Relaxed structures: TaVPd10

In TaVPd10, every Ta atom was replaced by Ti, Nb, Mo or Hf. Each began in the structure of TaVPd10, and the atoms and the lattice relaxed within its symmetry.

TiVPd10 (C2/m), spin-polarized, relaxed in PBEsol (VASP):
{"group": "C2/m", "cell": {"a": 7.725, "b": 7.789, "c": 6.04, "beta": 108.63}, "sites": [["Pd", "4e", 0.25, 0.25, 0], ["Pd", "4i", 0.1688, 0.5, 0.6804], ["Pd", "4i", 0.1705, 0, 0.6767], ["Pd", "8j", 0.0818, 0.2513, 0.3273], ["Ti", "2a", 0, 0, 0], ["V", "2b", 0, 0.5, 0]]}

TiVPd10 (C2/m), spin-polarized, relaxed in BEEF-vdW (VASP):
{"group": "C2/m", "cell": {"a": 7.927, "b": 7.968, "c": 6.187, "beta": 108.68}, "sites": [["Pd", "4e", 0.25, 0.25, 0], ["Pd", "4i", 0.1697, 0.5, 0.6808], ["Pd", "4i", 0.1702, 0, 0.6781], ["Pd", "8j", 0.0815, 0.251, 0.3261], ["Ti", "2a", 0, 0, 0], ["V", "2b", 0, 0.5, 0]]}

NbVPd10 (C2/m), spin-polarized, relaxed in PBEsol (VASP):
{"group": "C2/m", "cell": {"a": 7.779, "b": 7.807, "c": 6.067, "beta": 108.69}, "sites": [["Nb", "2a", 0, 0, 0], ["Pd", "4e", 0.25, 0.25, 0], ["Pd", "4i", 0.1679, 0.5, 0.6805], ["Pd", "4i", 0.1712, 0, 0.6768], ["Pd", "8j", 0.082, 0.2515, 0.3278], ["V", "2b", 0, 0.5, 0]]}

NbVPd10 (C2/m), spin-polarized, relaxed in BEEF-vdW (VASP):
{"group": "C2/m", "cell": {"a": 7.98, "b": 7.987, "c": 6.21, "beta": 108.74}, "sites": [["Nb", "2a", 0, 0, 0], ["Pd", "4e", 0.25, 0.25, 0], ["Pd", "4i", 0.169, 0.5, 0.6809], ["Pd", "4i", 0.1707, 0, 0.6784], ["Pd", "8j", 0.0817, 0.2507, 0.3265], ["V", "2b", 0, 0.5, 0]]}

VMoPd10 (C2/m), spin-polarized, relaxed in PBEsol (VASP):
{"group": "C2/m", "cell": {"a": 7.739, "b": 7.759, "c": 6.069, "beta": 108.57}, "sites": [["Mo", "2a", 0, 0, 0], ["Pd", "4e", 0.25, 0.25, 0], ["Pd", "4i", 0.1685, 0.5, 0.6803], ["Pd", "4i", 0.1714, 0, 0.6798], ["Pd", "8j", 0.0817, 0.2501, 0.3266], ["V", "2b", 0, 0.5, 0]]}

VMoPd10 (C2/m), spin-polarized, relaxed in BEEF-vdW (VASP):
{"group": "C2/m", "cell": {"a": 7.936, "b": 7.941, "c": 6.212, "beta": 108.62}, "sites": [["Mo", "2a", 0, 0, 0], ["Pd", "4e", 0.25, 0.25, 0], ["Pd", "4i", 0.1694, 0.5, 0.6802], ["Pd", "4i", 0.171, 0, 0.6807], ["Pd", "8j", 0.0814, 0.2496, 0.3256], ["V", "2b", 0, 0.5, 0]]}

HfVPd10 (C2/m), spin-polarized, relaxed in PBEsol (VASP):
{"group": "C2/m", "cell": {"a": 7.812, "b": 7.842, "c": 6.081, "beta": 108.67}, "sites": [["Hf", "2a", 0, 0, 0], ["Pd", "4e", 0.25, 0.25, 0], ["Pd", "4i", 0.1653, 0.5, 0.6797], ["Pd", "4i", 0.172, 0, 0.6714], ["Pd", "8j", 0.0826, 0.2533, 0.3298], ["V", "2b", 0, 0.5, 0]]}

HfVPd10 (C2/m), spin-polarized, relaxed in BEEF-vdW (VASP) (doubtful):
{"group": "C2/m", "cell": {"a": 8.014, "b": 8.02, "c": 6.234, "beta": 108.71}, "sites": [["Hf", "2a", 0, 0, 0], ["Pd", "4e", 0.25, 0.25, 0], ["Pd", "4i", 0.1663, 0.5, 0.6798], ["Pd", "4i", 0.1715, 0, 0.6727], ["Pd", "8j", 0.0823, 0.2526, 0.3284], ["V", "2b", 0, 0.5, 0]]}
